Relaxed structures: Fm-3m VN(100) on Pnma FeB(210)

4 cells of VN(100) on 1 of FeB(210), with [001] along [001]; the film is strained by −0.8% and −2.4% in the plane and +1.1% along its normal. The learned potential PET-MAD placed the film on the substrate, for up to three pairs of terminations. DFT then relaxed up to 6 Å on each side of the interface, with the rest of the substrate held and the rest of the film rigid, and the same atoms of each slab alone.

The strained slab of Fm-3m VN(100) alone (24 N and 24 V atoms), relaxed in r2SCAN+rVV10:
48
Lattice="4.0674 0 0 0 8.0003 0 0 0 24" pbc="T T F"
N 3.074 1.987 6.701
N 1.012 3.986 6.701
N 3.074 5.987 6.7
N 1.011 7.986 6.701
V 1.062 1.984 6.999
V 3.022 3.989 7
V 1.063 5.984 6.999
V 3.022 7.989 7.001
V 1.132 0.005 8.811
V 2.955 1.977 8.812
V 1.132 4.006 8.811
V 2.955 5.976 8.811
N 0.95 2.001 8.925
N 3.137 3.981 8.927
N 0.95 6.001 8.925
N 3.137 7.981 8.926
N 3.007 1.984 10.938
N 1.082 3.999 10.937
N 3.008 5.984 10.938
N 1.08 7.999 10.937
V 0.944 2.005 11.063
V 3.148 3.979 11.066
V 0.945 6.002 11.063
V 3.146 7.98 11.064
N 1.02 1.986 13.025
V 3.054 1.986 13.025
V 1.02 3.986 13.025
N 3.054 3.986 13.025
N 1.02 5.987 13.025
V 3.054 5.987 13.025
V 1.02 7.987 13.025
N 3.054 7.987 13.025
N 3.06 1.982 15.069
N 1.026 3.982 15.069
N 3.06 5.982 15.069
N 1.026 7.982 15.069
V 1.025 1.981 15.204
V 3.059 3.981 15.204
V 1.025 5.981 15.204
V 3.059 7.981 15.204
V 3.049 1.987 17.008
V 1.016 3.987 17.008
V 3.049 5.987 17.008
V 1.016 7.988 17.008
N 1.02 1.988 17.274
N 3.054 3.988 17.274
N 1.02 5.988 17.274
N 3.054 7.988 17.274
